Relaxed surfaces of Ba3SbN (P63/mmc)

Miller indices refer to the conventional cell with roughly a = 7.6 Å, c = 6.7 Å. A slab's termination, or an adsorbate's site, needn't be the most stable one. Unless it was free, the lattice is the bulk crystal's, which may come from another functional.

A (10-10) slab (12 Ba, 4 N and 4 Sb atoms), relaxed in r2SCAN:
20
Lattice="6.6744 0 0 0 7.595 0 0 0 26.7625" pbc="T T F"
Ba 1.669 3.798 8.036
Sb 1.669 0 8.261
Ba 5.006 1.848 9.074
Ba 5.006 5.747 9.074
N 3.359 3.798 9.993
N 6.653 3.798 9.993
Ba 1.669 1.989 11.155
Ba 1.669 5.607 11.155
Ba 5.006 3.798 12.109
Sb 5.006 0 12.264
Sb 1.669 3.798 14.498
Ba 1.669 0 14.653
Ba 5.006 1.809 15.608
Ba 5.006 5.786 15.608
N 0.021 0 16.77
N 3.316 0 16.77
Ba 1.669 1.95 17.689
Ba 1.669 5.645 17.689
Sb 5.006 3.798 18.501
Ba 5.006 0 18.727

A (21-30) slab (30 Ba, 10 N and 10 Sb atoms), relaxed in r2SCAN:
50
Lattice="6.6744 0 0 0 20.0946 0 0 0 29.7037" pbc="T T F"
Ba 1.669 15.25 8.072
Ba 5.006 12.913 8.537
Sb 1.669 18.513 9.352
Ba 5.006 16.574 9.616
N 0 14.399 9.764
N 3.337 14.399 9.764
Ba 1.669 2.155 10.416
Ba 1.669 12.241 10.539
Ba 5.006 0.012 10.737
Sb 5.006 10.491 10.934
Ba 1.669 15.755 11.567
Sb 1.669 5.506 11.86
Ba 5.006 13.79 11.985
Ba 5.006 3.698 12.088
N 3.354 1.445 12.243
N 6.657 1.445 12.243
Ba 1.669 9.171 12.824
Ba 1.669 19.49 12.762
Sb 5.006 17.298 13.15
Ba 5.006 7.342 13.153
Ba 1.669 2.783 13.945
Sb 1.669 13.07 14.006
Ba 5.006 0.768 14.231
Ba 5.006 10.689 14.476
N 0 8.612 14.852
N 3.337 8.612 14.852
Ba 1.669 6.535 15.228
Ba 1.669 16.456 15.473
Sb 5.006 4.154 15.698
Ba 5.006 14.441 15.759
Ba 1.669 9.882 16.551
Sb 1.669 20.021 16.554
Ba 5.006 8.053 16.88
Ba 5.006 17.828 16.942
N 0.017 15.779 17.461
N 3.32 15.779 17.461
Ba 1.669 13.526 17.616
Ba 1.669 3.434 17.719
Sb 5.006 11.718 17.844
Ba 5.006 1.469 18.137
Sb 1.669 6.733 18.769
Ba 1.669 17.212 18.967
Ba 5.006 4.983 19.164
Ba 5.006 15.069 19.288
N 0 2.825 19.939
N 3.337 2.825 19.939
Ba 1.669 0.649 20.087
Sb 5.006 18.805 20.352
Ba 1.669 4.311 21.167
Ba 5.006 1.974 21.631

A (11-20) slab (18 Ba, 6 N and 6 Sb atoms), relaxed in r2SCAN:
30
Lattice="6.6744 0 0 0 13.155 0 0 0 27.024" pbc="T T F"
Ba 5.006 5.394 8.085
Ba 1.669 7.761 8.085
N 0 6.577 9.582
N 3.337 6.577 9.582
Ba 1.669 4.337 9.909
Ba 5.006 8.818 9.909
Sb 5.006 2.521 9.991
Sb 1.669 10.634 9.991
Ba 1.669 0.938 11.622
Ba 5.006 5.585 11.602
Ba 1.669 7.57 11.602
Ba 5.006 12.217 11.622
N 0 0 13.512
N 3.337 0 13.512
Ba 5.006 2.111 13.512
Sb 1.669 4.43 13.512
Sb 5.006 8.725 13.512
Ba 1.669 11.044 13.512
Ba 1.669 0.938 15.402
Ba 5.006 5.585 15.422
Ba 1.669 7.57 15.422
Ba 5.006 12.217 15.402
Sb 5.006 2.521 17.033
Sb 1.669 10.634 17.033
Ba 1.669 4.337 17.115
Ba 5.006 8.818 17.115
N 0 6.577 17.442
N 3.337 6.577 17.442
Ba 5.006 5.394 18.939
Ba 1.669 7.761 18.939

A (10-11) slab (18 Ba, 6 N and 6 Sb atoms), relaxed in r2SCAN with the first 13 atoms held:
30
Lattice="7.595 0 0 3.7975 9.3708 0 0 0 29.8546" pbc="T T F"
Ba 5.781 5.207 12.585
Ba 9.41 5.207 12.585
N 7.595 7.131 13.01
Ba 5.781 9.055 13.435
Ba 9.41 9.055 13.435
Ba 3.798 2.796 15.031
Sb 7.595 2.864 14.962
N 3.798 0.137 15.352
Sb 3.798 6.78 15.743
Ba 7.595 6.849 15.673
Ba 1.983 0.59 17.27
Ba 5.612 0.59 17.27
N 3.798 2.514 17.695
Ba 7.576 0.226 7.531
N 7.59 2.331 8.441
Ba 1.824 4.057 8.865
Ba 5.766 4.062 8.867
Sb 3.796 7.39 10.254
Ba 7.594 7.513 10.38
N 7.593 4.765 10.543
Ba 7.593 1.934 11.025
Sb 3.797 2.086 11.161
Ba 1.898 4.421 17.943
Ba 5.482 4.474 18.346
Sb 7.559 7.543 19.377
Ba 3.794 7.433 19.956
Sb 7.572 2.074 20.076
N 3.249 4.939 20.127
Ba 3.717 2.166 20.369
Ba 8.76 5.023 21.49
